Relaxed structures from a DFT study of Cl substituting for Si at the coincidence interface of C54 TiSi2(001) with Si-terminated 3C-SiC(111)

They can include metastable forms and reference structures, such as a clean host or a free molecule. Learned potentials proposed many of the starting structures, and made any amorphous part.

A periodic cell (C28ClSi69Ti21), relaxed in r2SCAN with the first 23 atoms held:
119
Lattice="7.1153 4.1324 0 -7.1577 4.1324 0 -0.29 -1.2874 25.1803" pbc="T T T"
Si -1.06 2.913 21.237
Si 0.956 5.28 21.221
Si -0.024 -0.039 21.256
Si 2.013 2.316 21.264
Si -4.133 3.515 21.3
Si 4.022 4.667 21.301
Si -2.12 5.855 21.264
C 3.356 1.147 21.791
C 0.277 1.771 21.862
C -2.76 2.281 21.937
C -5.852 2.922 21.937
C 5.426 3.492 21.93
C 2.333 4.121 21.936
C -0.731 4.649 21.858
Ti -1.344 1.059 23.666
Si -1.376 4.418 23.725
Si 1.046 -0.406 23.824
Si 0.933 2.021 23.757
Si 5.71 2.688 23.832
Si -3.173 2.805 23.844
Si 2.775 3.618 23.831
Ti 0.907 5.341 23.764
Ti 3.352 1.139 23.972
Ti 0.045 4.478 0.614
Si -2.337 2.988 0.732
Ti -4.622 4.457 0.741
Ti 4.732 4.499 0.731
Si 2.464 5.946 0.748
Si 0.111 1.743 0.767
Si -0.008 7.22 0.786
Si 2.378 3.065 0.885
Si -2.283 5.908 0.888
Si -0.005 3.092 2.847
Si 0.067 5.854 2.849
Ti 0.055 0.343 2.899
Si -2.272 1.721 2.905
Si 2.436 1.711 2.912
Si -4.752 3.086 2.894
Si 4.77 3.121 2.913
Ti -2.342 4.443 2.899
Ti 2.402 4.509 2.916
Si -1.17 0.997 5.009
Ti -3.518 2.406 5.021
Ti 1.212 2.411 5.013
Si -5.897 3.707 4.977
Si -1.109 3.829 5.01
Si 3.613 3.79 5.034
Si -3.572 5.159 5.024
Si 1.159 5.154 5.045
Ti -1.17 6.519 5.005
Si 1.348 0.889 6.988
Ti -1.173 2.432 7.106
Si -3.498 3.827 7.143
Si 1.287 3.841 7.128
Si 5.993 3.756 7.087
Si 3.541 5.154 7.13
Ti 3.59 2.402 7.186
Si -1.235 5.158 7.194
Ti 1.168 6.551 7.246
Cl -0.028 1.786 9.048
Si -2.539 3.08 9.222
Ti 4.836 4.518 9.18
Ti 0.036 4.383 9.299
Si 2.451 5.803 9.34
Si 2.519 3.144 9.355
Ti -4.771 4.452 9.387
Si -2.337 5.927 9.386
Si -0.103 7.135 9.523
Si 0.624 0.424 11.42
Si -2.432 1.623 11.355
Si 3.011 1.906 11.41
Ti -2.245 4.312 11.376
Si -4.452 2.947 11.52
Si 0.061 5.604 11.522
Si 0.031 3.051 11.558
Ti 2.363 4.397 11.598
Ti 5.357 3.282 11.711
Si 0.079 -0.036 13.731
Si 2.049 2.302 13.677
Si 4.1 4.744 13.684
Si -2.099 5.758 13.731
Si -0.996 2.967 13.761
Si -4.098 3.498 13.784
Si 0.943 5.326 13.784
C 5.436 3.475 14.237
C 2.367 4.119 14.261
C 0.344 1.738 14.358
C -2.701 2.342 14.384
C -5.791 2.918 14.436
C -3.792 5.268 14.423
C -0.7 4.694 14.458
Si 5.414 3.495 16.199
Si 2.352 4.103 16.209
Si 0.332 1.732 16.253
Si -2.732 2.325 16.263
Si -5.804 2.918 16.293
Si -0.72 4.691 16.302
Si -3.786 5.274 16.281
C -1.374 1.129 16.846
C 3.715 2.928 16.839
C 1.682 0.554 16.902
C -4.435 1.723 16.868
C 0.659 3.507 16.861
C -2.422 4.094 16.897
C -0.394 6.468 16.881
Si -1.387 1.131 18.747
Si 3.706 2.92 18.749
Si 0.643 3.496 18.747
Si 1.681 0.555 18.78
Si -4.436 1.724 18.76
Si -2.433 4.093 18.773
Si -0.405 6.47 18.759
C -0.022 -0.031 19.38
C 2 2.342 19.368
C -1.071 2.903 19.354
C -4.126 3.48 19.395
C 4.039 4.675 19.396
C 0.968 5.276 19.361
C -2.088 5.874 19.369

A slab (C28ClSi69Ti21, net moment 0.9 μB), relaxed in r2SCAN with the first 23 atoms held:
119
Lattice="7.1153 4.1324 0 -7.1577 4.1324 0 0 0 36.32" pbc="T T F"
Si 2.013 2.316 14.02
Si -1.06 2.913 13.993
Si 0.956 5.28 13.977
Si -2.12 5.855 14.02
Si -0.066 8.226 14.012
Si -4.133 3.515 14.056
Si 4.022 4.667 14.057
C -3.802 5.279 14.547
C 0.277 1.771 14.618
C -0.731 4.649 14.614
C -2.76 2.281 14.693
C 5.426 3.492 14.686
C 2.333 4.121 14.692
C 1.263 7.054 14.693
Ti -1.344 1.059 16.422
Si 0.933 2.021 16.514
Si -1.376 4.418 16.481
Ti 0.907 5.341 16.52
Si -3.173 2.805 16.6
Si 2.775 3.618 16.587
Si -6.112 3.726 16.58
Si -1.448 6.82 16.588
Ti -3.806 5.271 16.728
Si 2.006 2.318 6.502
Si -1.057 2.916 6.505
Si -4.112 3.499 6.5
Si 4.035 4.677 6.502
Si 0.969 5.273 6.504
Si -2.089 5.854 6.5
Si -0.062 8.226 6.504
C 0.304 1.733 7.103
C -2.753 2.316 7.103
C 5.397 3.494 7.098
C 2.332 4.092 7.1
C -0.728 4.682 7.11
C -3.79 5.271 7.102
C 1.302 7.046 7.101
Si 0.304 1.729 9.001
Si -2.756 2.318 8.999
Si 5.394 3.498 8.995
Si 2.331 4.09 8.998
Si -0.733 4.682 9.003
Si -3.791 5.273 8.999
Si 1.302 7.043 9
C -1.395 1.134 9.617
C 3.695 2.912 9.617
C 0.629 3.502 9.615
C -2.432 4.091 9.619
C -5.487 4.681 9.622
C 2.664 5.857 9.62
C -0.396 6.454 9.615
Si -1.398 1.134 11.507
Si 3.695 2.909 11.511
Si 0.625 3.494 11.501
Si -2.439 4.093 11.512
Si -5.484 4.683 11.516
Si 2.671 5.859 11.512
Si -0.405 6.46 11.501
C 1.986 2.335 12.121
C -1.083 2.905 12.113
C -4.131 3.482 12.143
C 0.964 5.272 12.117
C -2.089 5.869 12.121
C -0.07 8.229 12.126
C 4.029 4.672 12.152
Ti -0.23 3.203 18.56
Si -0.167 0.465 18.716
Si -2.612 1.709 18.678
Ti -4.899 3.177 18.685
Ti 4.454 3.22 18.679
Si 2.185 4.676 18.694
Si -0.288 5.94 18.739
Si 2.101 1.777 18.83
Si -2.561 4.637 18.832
Si -0.262 1.813 20.803
Ti -2.598 3.167 20.842
Si -0.192 4.583 20.81
Ti 2.15 3.232 20.855
Si -4.969 4.564 20.865
Si 4.582 4.583 20.861
Si 2.093 5.944 20.863
Si -2.637 5.974 20.87
Ti -0.241 7.335 20.862
Ti 0.968 1.134 22.969
Si 3.369 2.533 22.983
Si -1.362 2.554 22.97
Si -3.816 3.869 22.973
Si 0.918 3.864 22.989
Si 5.686 3.861 22.977
Ti -1.415 5.264 22.979
Ti 3.336 5.261 22.991
Si 0.986 6.655 22.984
Ti -1.396 1.137 25.069
Si -3.779 2.517 25.119
Si 1.011 2.526 25.105
Si -6.189 3.859 25.106
Si -1.47 3.889 25.129
Si 3.327 3.873 25.14
Ti -3.789 5.27 25.093
Ti 0.949 5.264 25.121
Si -1.395 6.654 25.142
Si -0.123 0.609 27.159
Si 2.178 1.765 27.25
Si -2.533 1.888 27.153
Si 2.053 4.483 27.25
Ti -5.004 3.132 27.276
Ti -0.23 3.196 27.271
Ti 4.563 3.221 27.271
Si -2.654 4.638 27.294
Si -0.296 5.865 27.304
Si 3.379 5.21 29.003
Si 0.026 7.491 29.047
Si -4.53 4.621 29.253
Ti -2.429 3.133 29.366
Si -0.144 1.801 29.5
Ti 2.269 3.007 29.523
Ti -1.937 5.811 29.501
Si 0.03 4.186 29.76
Cl 4.009 2.799 31.289

A slab (C28Si70Ti21, net moment 1 μB), relaxed in r2SCAN with the first 23 atoms held:
119
Lattice="7.1153 4.1324 0 -7.1577 4.1324 0 0 0 36.32" pbc="T T F"
Si 2.013 2.316 14.02
Si -1.06 2.913 13.993
Si 0.956 5.28 13.977
Si -2.12 5.855 14.02
Si -0.066 8.226 14.012
Si -4.133 3.515 14.056
Si 4.022 4.667 14.057
C -3.802 5.279 14.547
C 0.277 1.771 14.618
C -0.731 4.649 14.614
C -2.76 2.281 14.693
C 5.426 3.492 14.686
C 2.333 4.121 14.692
C 1.263 7.054 14.693
Ti -1.344 1.059 16.422
Si 0.933 2.021 16.514
Si -1.376 4.418 16.481
Ti 0.907 5.341 16.52
Si -3.173 2.805 16.6
Si 2.775 3.618 16.587
Si -6.112 3.726 16.58
Si -1.448 6.82 16.588
Ti -3.806 5.271 16.728
Si 2.006 2.318 6.502
Si -1.057 2.916 6.504
Si -4.112 3.499 6.5
Si 4.035 4.677 6.502
Si 0.969 5.273 6.504
Si -2.089 5.854 6.5
Si -0.063 8.226 6.503
C 0.304 1.733 7.103
C -2.753 2.316 7.102
C 5.397 3.494 7.097
C 2.332 4.092 7.1
C -0.728 4.682 7.11
C -3.79 5.271 7.102
C 1.302 7.045 7.101
Si 0.304 1.729 9.001
Si -2.756 2.318 8.999
Si 5.394 3.498 8.995
Si 2.331 4.09 8.998
Si -0.733 4.682 9.003
Si -3.791 5.273 8.999
Si 1.302 7.043 9
C -1.395 1.134 9.616
C 3.695 2.912 9.617
C 0.629 3.502 9.615
C -2.433 4.091 9.619
C -5.487 4.681 9.621
C 2.664 5.857 9.62
C -0.396 6.454 9.614
Si -1.398 1.134 11.507
Si 3.695 2.909 11.511
Si 0.625 3.494 11.5
Si -2.439 4.093 11.512
Si -5.484 4.683 11.516
Si 2.671 5.859 11.512
Si -0.405 6.46 11.501
C 1.986 2.335 12.121
C -1.083 2.904 12.113
C -4.131 3.482 12.143
C 0.964 5.272 12.117
C -2.089 5.869 12.121
C -0.07 8.229 12.126
C 4.029 4.672 12.152
Ti -0.229 3.202 18.56
Si -0.166 0.465 18.714
Si -2.611 1.71 18.679
Ti -4.899 3.177 18.685
Ti 4.454 3.219 18.68
Si 2.186 4.675 18.693
Si -0.286 5.942 18.738
Si 2.101 1.775 18.829
Si -2.562 4.635 18.832
Si -0.26 1.809 20.8
Ti -2.598 3.166 20.844
Si -0.193 4.583 20.807
Ti 2.155 3.23 20.853
Si -4.968 4.564 20.865
Si 4.581 4.585 20.865
Si 2.101 5.942 20.861
Si -2.637 5.969 20.87
Ti -0.244 7.334 20.858
Ti 0.97 1.137 22.97
Si -1.362 2.547 22.964
Si 3.367 2.526 22.986
Si -3.813 3.871 22.981
Si 0.919 3.862 22.964
Si 5.689 3.86 22.974
Ti -1.418 5.262 22.979
Ti 3.338 5.264 23.004
Si 0.984 6.657 22.965
Ti -1.41 1.135 25.057
Si -3.764 2.538 25.148
Si 0.992 2.554 25.092
Si -6.162 3.85 25.095
Si -1.434 3.864 25.128
Ti -3.781 5.265 25.108
Ti 0.965 5.268 25.079
Si -1.406 6.658 25.142
Si 3.336 3.857 25.16
Si -0.113 0.573 27.092
Si -2.53 1.825 27.186
Si 2.101 1.804 27.209
Si 2.082 4.524 27.19
Si -0.245 5.879 27.177
Ti -0.23 3.208 27.339
Si -2.58 4.578 27.271
Ti 4.527 3.142 27.366
Ti -4.972 3.223 27.36
Si -0.139 7.569 29.021
Si 3.48 5.051 29.072
Ti 1.816 3.223 29.348
Si -4.031 5.144 29.307
Si -0.377 1.608 29.407
Ti -2.575 3.101 29.386
Ti -1.321 5.445 29.376
Si 4.164 2.939 30.269
Si -0.357 3.502 30.627

A slab (C28ClSi69Ti21, net moment 1 μB), relaxed in r2SCAN with the first 23 atoms held:
119
Lattice="7.1153 4.1324 0 -7.1577 4.1324 0 0 0 36.32" pbc="T T F"
Si 2.013 2.316 14.02
Si -1.06 2.913 13.993
Si 0.956 5.28 13.977
Si -2.12 5.855 14.02
Si -0.066 8.226 14.012
Si -4.133 3.515 14.056
Si 4.022 4.667 14.057
C -3.802 5.279 14.547
C 0.277 1.771 14.618
C -0.731 4.649 14.614
C -2.76 2.281 14.693
C 5.426 3.492 14.686
C 2.333 4.121 14.692
C 1.263 7.054 14.693
Ti -1.344 1.059 16.422
Si 0.933 2.021 16.514
Si -1.376 4.418 16.481
Ti 0.907 5.341 16.52
Si -3.173 2.805 16.6
Si 2.775 3.618 16.587
Si -6.112 3.726 16.58
Si -1.448 6.82 16.588
Ti -3.806 5.271 16.728
Si 2.006 2.318 6.502
Si -1.057 2.916 6.504
Si -4.111 3.499 6.499
Si 4.035 4.677 6.502
Si 0.969 5.273 6.504
Si -2.089 5.854 6.5
Si -0.062 8.226 6.503
C 0.305 1.733 7.103
C -2.753 2.316 7.102
C 5.397 3.494 7.097
C 2.333 4.092 7.099
C -0.727 4.682 7.11
C -3.789 5.271 7.101
C 1.302 7.046 7.101
Si 0.304 1.729 9
Si -2.756 2.318 8.999
Si 5.394 3.498 8.994
Si 2.331 4.09 8.997
Si -0.733 4.682 9.002
Si -3.791 5.273 8.999
Si 1.302 7.044 8.999
C -1.395 1.134 9.616
C 3.695 2.912 9.617
C 0.629 3.503 9.614
C -2.433 4.091 9.619
C -5.487 4.682 9.621
C 2.664 5.857 9.62
C -0.396 6.454 9.614
Si -1.398 1.135 11.506
Si 3.695 2.909 11.51
Si 0.625 3.494 11.5
Si -2.439 4.093 11.511
Si -5.484 4.684 11.516
Si 2.671 5.859 11.511
Si -0.405 6.46 11.501
C 1.986 2.336 12.121
C -1.083 2.905 12.113
C -4.131 3.482 12.143
C 0.964 5.272 12.117
C -2.089 5.87 12.121
C -0.07 8.229 12.125
C 4.029 4.672 12.152
Ti -0.231 3.202 18.56
Si -0.167 0.467 18.717
Si -2.611 1.712 18.679
Ti -4.9 3.177 18.683
Ti 4.453 3.22 18.677
Si 2.183 4.673 18.694
Si -0.291 5.938 18.739
Si 2.1 1.776 18.829
Si -2.562 4.63 18.831
Si -0.266 1.814 20.805
Ti -2.599 3.166 20.849
Si -0.192 4.579 20.813
Ti 2.144 3.231 20.855
Si -4.974 4.562 20.864
Si 4.579 4.581 20.861
Si 2.087 5.945 20.858
Si -2.638 5.972 20.865
Ti -0.247 7.333 20.86
Ti 0.97 1.142 22.968
Si -1.36 2.543 22.988
Si 3.363 2.53 22.972
Si -3.82 3.864 22.981
Si 0.907 3.855 22.993
Si 5.688 3.874 22.978
Ti -1.424 5.252 22.97
Ti 3.332 5.267 22.985
Si 0.979 6.651 22.978
Ti -1.405 1.128 25.105
Si -3.765 2.524 25.13
Si 1.021 2.521 25.149
Si -6.198 3.855 25.083
Si -1.491 3.877 25.149
Si 3.309 3.867 25.093
Ti -3.795 5.272 25.09
Ti 0.943 5.263 25.12
Si -1.393 6.651 25.101
Si -0.038 0.631 27.177
Ti 4.504 3.155 27.192
Si 2.118 4.528 27.242
Si -0.33 5.877 27.237
Si 2.182 1.746 27.301
Si -2.583 1.757 27.272
Ti -4.995 3.168 27.269
Ti -0.258 3.208 27.281
Si -2.697 4.599 27.327
Si 0.174 7.456 29.089
Si 2.406 5.738 29.282
Ti -2.507 3.096 29.414
Ti 2.29 3.108 29.404
Si 4.657 4.56 29.372
Ti -1.814 5.881 29.372
Si -0.158 1.754 29.462
Si 0.005 4.143 29.749
Cl -3.648 5.165 30.739

A slab (C28ClSi69Ti21), relaxed in r2SCAN with the first 23 atoms held:
119
Lattice="7.1153 4.1324 0 -7.1577 4.1324 0 0 0 36.32" pbc="T T F"
Si 2.013 2.316 14.02
Si -1.06 2.913 13.993
Si 0.956 5.28 13.977
Si -2.12 5.855 14.02
Si -0.066 8.226 14.012
Si -4.133 3.515 14.056
Si 4.022 4.667 14.057
C -3.802 5.279 14.547
C 0.277 1.771 14.618
C -0.731 4.649 14.614
C -2.76 2.281 14.693
C 5.426 3.492 14.686
C 2.333 4.121 14.692
C 1.263 7.054 14.693
Ti -1.344 1.059 16.422
Si 0.933 2.021 16.514
Si -1.376 4.418 16.481
Ti 0.907 5.341 16.52
Si -3.173 2.805 16.6
Si 2.775 3.618 16.587
Si -6.112 3.726 16.58
Si -1.448 6.82 16.588
Ti -3.806 5.271 16.728
Cl -1.035 2.911 4.438
Si 2.006 2.32 6.503
Si -1.054 2.91 6.509
Si -4.115 3.499 6.5
Si 4.036 4.677 6.497
Si 0.969 5.278 6.504
Si -2.093 5.855 6.498
Si -0.064 8.227 6.504
C 0.296 1.74 7.106
C -2.74 2.321 7.099
C 5.397 3.493 7.101
C 2.332 4.095 7.098
C -0.731 4.667 7.101
C -3.793 5.271 7.105
C 1.3 7.047 7.108
Si 0.304 1.728 9.004
Si -2.755 2.319 8.999
Si 5.393 3.498 8.995
Si 2.33 4.09 8.996
Si -0.733 4.681 8.999
Si -3.792 5.273 9
Si 1.301 7.044 9.001
C -1.395 1.134 9.619
C 3.694 2.913 9.618
C 0.629 3.503 9.616
C -2.433 4.092 9.621
C -5.488 4.683 9.622
C 2.666 5.858 9.617
C -0.397 6.451 9.612
Si -1.398 1.134 11.508
Si 3.694 2.909 11.511
Si 0.625 3.495 11.501
Si -2.439 4.093 11.512
Si -5.485 4.684 11.517
Si 2.672 5.859 11.51
Si -0.405 6.459 11.5
C 1.986 2.336 12.122
C -1.083 2.905 12.114
C -4.131 3.482 12.143
C 0.965 5.273 12.117
C -2.09 5.87 12.121
C -0.07 8.228 12.125
C 4.029 4.672 12.152
Ti -0.228 3.204 18.557
Si -0.166 0.468 18.717
Si -2.61 1.714 18.68
Ti -4.899 3.179 18.683
Ti 4.454 3.22 18.678
Si 2.187 4.675 18.693
Si -0.288 5.941 18.738
Si 2.101 1.778 18.829
Si -2.56 4.631 18.831
Si -0.262 1.816 20.802
Si -0.192 4.583 20.809
Ti -2.602 3.168 20.851
Ti 2.15 3.232 20.856
Si -4.969 4.565 20.865
Si 4.581 4.584 20.86
Si 2.088 5.947 20.86
Si -2.635 5.97 20.866
Ti -0.245 7.335 20.858
Ti 0.969 1.137 22.969
Si -1.364 2.543 22.974
Si 3.363 2.516 22.979
Si -3.824 3.866 22.993
Si 0.92 3.87 22.98
Si 5.69 3.867 22.971
Ti -1.416 5.255 22.976
Ti 3.335 5.272 22.99
Si 0.989 6.668 22.979
Ti -1.4 1.124 25.085
Si -3.743 2.532 25.144
Si 0.977 2.542 25.105
Si -1.464 3.842 25.134
Si -6.218 3.87 25.121
Si 3.32 3.866 25.09
Ti -3.792 5.27 25.121
Ti 0.945 5.274 25.108
Si -1.388 6.658 25.113
Si -0.094 0.612 27.192
Si 2.08 1.812 27.246
Ti 4.473 3.134 27.225
Si 2.145 4.579 27.186
Si -0.317 5.866 27.239
Si -2.494 1.722 27.299
Ti -4.95 3.22 27.329
Ti -0.223 3.209 27.327
Si -2.586 4.598 27.296
Si 0.229 7.348 29.029
Ti 2.311 3.246 29.299
Si -4.126 4.92 29.286
Si 2.486 5.746 29.255
Ti -2.331 3.064 29.371
Si 4.71 4.582 29.492
Ti -1.84 6.033 29.46
Si 0.075 4.403 29.659

A slab (C28ClSi69Ti21, net moment 7 μB), relaxed in r2SCAN with the first 23 atoms held:
119
Lattice="7.1153 4.1324 0 -7.1577 4.1324 0 0 0 36.32" pbc="T T F"
Si 2.013 2.316 14.02
Si -1.06 2.913 13.993
Si 0.956 5.28 13.977
Si -2.12 5.855 14.02
Si -0.066 8.226 14.012
Si -4.133 3.515 14.056
Si 4.022 4.667 14.057
C -3.802 5.279 14.547
C 0.277 1.771 14.618
C -0.731 4.649 14.614
C -2.76 2.281 14.693
C 5.426 3.492 14.686
C 2.333 4.121 14.692
C 1.263 7.054 14.693
Ti -1.344 1.059 16.422
Si 0.933 2.021 16.514
Si -1.376 4.418 16.481
Ti 0.907 5.341 16.52
Si -3.173 2.805 16.6
Si 2.775 3.618 16.587
Si -6.112 3.726 16.58
Si -1.448 6.82 16.588
Ti -3.806 5.271 16.728
Si 2.005 2.319 6.498
Si -1.055 2.909 6.5
Si -4.116 3.5 6.498
Si 4.033 4.681 6.498
Si 0.972 5.271 6.499
Si -2.091 5.861 6.495
Si -0.061 8.222 6.5
C 0.308 1.728 7.106
C -2.754 2.319 7.104
C 5.396 3.499 7.101
C 2.334 4.09 7.103
C -0.729 4.681 7.102
C -3.789 5.272 7.103
C 1.302 7.042 7.105
Si 0.305 1.727 9.002
Si -2.756 2.319 9
Si 5.394 3.499 8.996
Si 2.332 4.089 8.999
Si -0.733 4.682 8.998
Si -3.791 5.273 9
Si 1.302 7.042 9.002
C -1.395 1.136 9.617
C 3.696 2.912 9.618
C 0.629 3.503 9.613
C -2.432 4.092 9.618
C -5.486 4.681 9.623
C 2.664 5.856 9.621
C -0.397 6.454 9.614
Si -1.398 1.135 11.507
Si 3.695 2.909 11.511
Si 0.625 3.495 11.5
Si -2.438 4.093 11.511
Si -5.484 4.683 11.517
Si 2.671 5.859 11.512
Si -0.405 6.46 11.5
C 1.986 2.336 12.121
C -1.083 2.905 12.113
C -4.13 3.482 12.143
C 0.964 5.272 12.117
C -2.089 5.869 12.121
C -0.07 8.229 12.125
C 4.029 4.672 12.152
Ti -0.23 3.203 18.56
Si -0.166 0.467 18.717
Si -2.61 1.712 18.679
Ti -4.9 3.178 18.683
Ti 4.454 3.22 18.677
Si 2.184 4.674 18.694
Si -0.291 5.939 18.739
Si 2.1 1.777 18.829
Si -2.561 4.631 18.831
Si -0.265 1.814 20.805
Ti -2.598 3.166 20.849
Si -0.191 4.579 20.813
Ti 2.145 3.232 20.855
Si -4.973 4.563 20.865
Si 4.58 4.581 20.861
Si 2.088 5.946 20.858
Si -2.637 5.972 20.865
Ti -0.246 7.334 20.86
Ti 0.972 1.143 22.969
Si -1.359 2.544 22.988
Si 3.365 2.53 22.972
Si -3.819 3.864 22.981
Si 0.909 3.856 22.994
Si 5.69 3.875 22.978
Ti -1.423 5.253 22.97
Ti 3.334 5.268 22.985
Si 0.98 6.652 22.978
Ti -1.403 1.129 25.104
Si -3.763 2.525 25.129
Si 1.023 2.522 25.149
Si -6.196 3.856 25.084
Si -1.489 3.878 25.149
Si 3.31 3.868 25.093
Ti -3.793 5.273 25.091
Ti 0.944 5.263 25.121
Si -1.39 6.652 25.101
Si -0.036 0.632 27.177
Ti 4.506 3.156 27.192
Si 2.119 4.53 27.243
Si -0.328 5.88 27.238
Si 2.184 1.747 27.302
Si -2.582 1.759 27.271
Ti -4.992 3.168 27.269
Ti -0.256 3.209 27.28
Si -2.694 4.601 27.328
Si 0.178 7.458 29.091
Si 2.41 5.739 29.284
Ti -2.504 3.097 29.414
Ti 2.292 3.11 29.404
Si 4.662 4.561 29.371
Ti -1.812 5.884 29.372
Si -0.155 1.757 29.462
Si 0.007 4.146 29.748
Cl -3.645 5.174 30.744

A slab (C28ClSi69Ti21, net moment 6.4 μB), relaxed in r2SCAN with the first 23 atoms held:
119
Lattice="7.1153 4.1324 0 -7.1577 4.1324 0 0 0 36.32" pbc="T T F"
Si 2.013 2.316 14.02
Si -1.06 2.913 13.993
Si 0.956 5.28 13.977
Si -2.12 5.855 14.02
Si -0.066 8.226 14.012
Si -4.133 3.515 14.056
Si 4.022 4.667 14.057
C -3.802 5.279 14.547
C 0.277 1.771 14.618
C -0.731 4.649 14.614
C -2.76 2.281 14.693
C 5.426 3.492 14.686
C 2.333 4.121 14.692
C 1.263 7.054 14.693
Ti -1.344 1.059 16.422
Si 0.933 2.021 16.514
Si -1.376 4.418 16.481
Ti 0.907 5.341 16.52
Si -3.173 2.805 16.6
Si 2.775 3.618 16.587
Si -6.112 3.726 16.58
Si -1.448 6.82 16.588
Ti -3.806 5.271 16.728
Cl -1.05 2.905 4.435
Si 2.008 2.32 6.497
Si -1.055 2.909 6.506
Si -4.12 3.501 6.498
Si 4.032 4.677 6.497
Si 0.974 5.274 6.5
Si -2.094 5.862 6.494
Si -0.06 8.218 6.5
C 0.298 1.737 7.099
C -2.742 2.323 7.098
C 5.397 3.498 7.105
C 2.335 4.091 7.107
C -0.731 4.669 7.095
C -3.791 5.271 7.107
C 1.302 7.042 7.114
Si 0.305 1.727 9
Si -2.756 2.319 8.998
Si 5.393 3.499 8.998
Si 2.332 4.089 9
Si -0.733 4.682 8.995
Si -3.791 5.273 9.001
Si 1.302 7.042 9.005
C -1.395 1.135 9.618
C 3.696 2.912 9.62
C 0.629 3.503 9.614
C -2.432 4.092 9.619
C -5.488 4.682 9.622
C 2.667 5.857 9.62
C -0.397 6.451 9.613
Si -1.398 1.135 11.507
Si 3.695 2.909 11.512
Si 0.624 3.495 11.5
Si -2.438 4.093 11.511
Si -5.485 4.684 11.517
Si 2.672 5.859 11.512
Si -0.405 6.459 11.5
C 1.986 2.336 12.121
C -1.083 2.905 12.113
C -4.131 3.483 12.143
C 0.965 5.273 12.117
C -2.089 5.869 12.122
C -0.07 8.229 12.125
C 4.029 4.672 12.153
Ti -0.229 3.203 18.557
Si -0.167 0.467 18.717
Si -2.611 1.713 18.68
Ti -4.9 3.178 18.683
Ti 4.454 3.219 18.678
Si 2.186 4.674 18.694
Si -0.289 5.939 18.738
Si 2.1 1.777 18.829
Si -2.561 4.63 18.831
Si -0.264 1.815 20.802
Si -0.193 4.582 20.809
Ti -2.603 3.167 20.851
Ti 2.149 3.231 20.856
Si -4.97 4.564 20.865
Si 4.579 4.583 20.86
Si 2.086 5.946 20.86
Si -2.637 5.969 20.866
Ti -0.246 7.333 20.858
Ti 0.967 1.135 22.97
Si -1.366 2.541 22.973
Si 3.36 2.514 22.979
Si -3.826 3.864 22.993
Si 0.919 3.868 22.98
Si 5.688 3.865 22.971
Ti -1.419 5.253 22.976
Ti 3.333 5.27 22.989
Si 0.987 6.666 22.979
Ti -1.403 1.122 25.084
Si -3.745 2.53 25.144
Si 0.975 2.54 25.105
Si -1.466 3.84 25.134
Si -6.221 3.868 25.122
Si 3.319 3.864 25.09
Ti -3.795 5.268 25.12
Ti 0.943 5.272 25.108
Si -1.391 6.656 25.113
Si -0.097 0.611 27.191
Si 2.079 1.81 27.245
Ti 4.473 3.134 27.225
Si 2.144 4.576 27.184
Si -0.319 5.864 27.241
Si -2.497 1.721 27.299
Ti -4.952 3.217 27.329
Ti -0.225 3.207 27.327
Si -2.589 4.598 27.295
Si 0.224 7.35 29.028
Ti 2.306 3.243 29.299
Si -4.131 4.916 29.287
Si 2.481 5.741 29.254
Ti -2.334 3.064 29.371
Si 4.703 4.579 29.495
Ti -1.846 6.034 29.462
Si 0.071 4.404 29.658
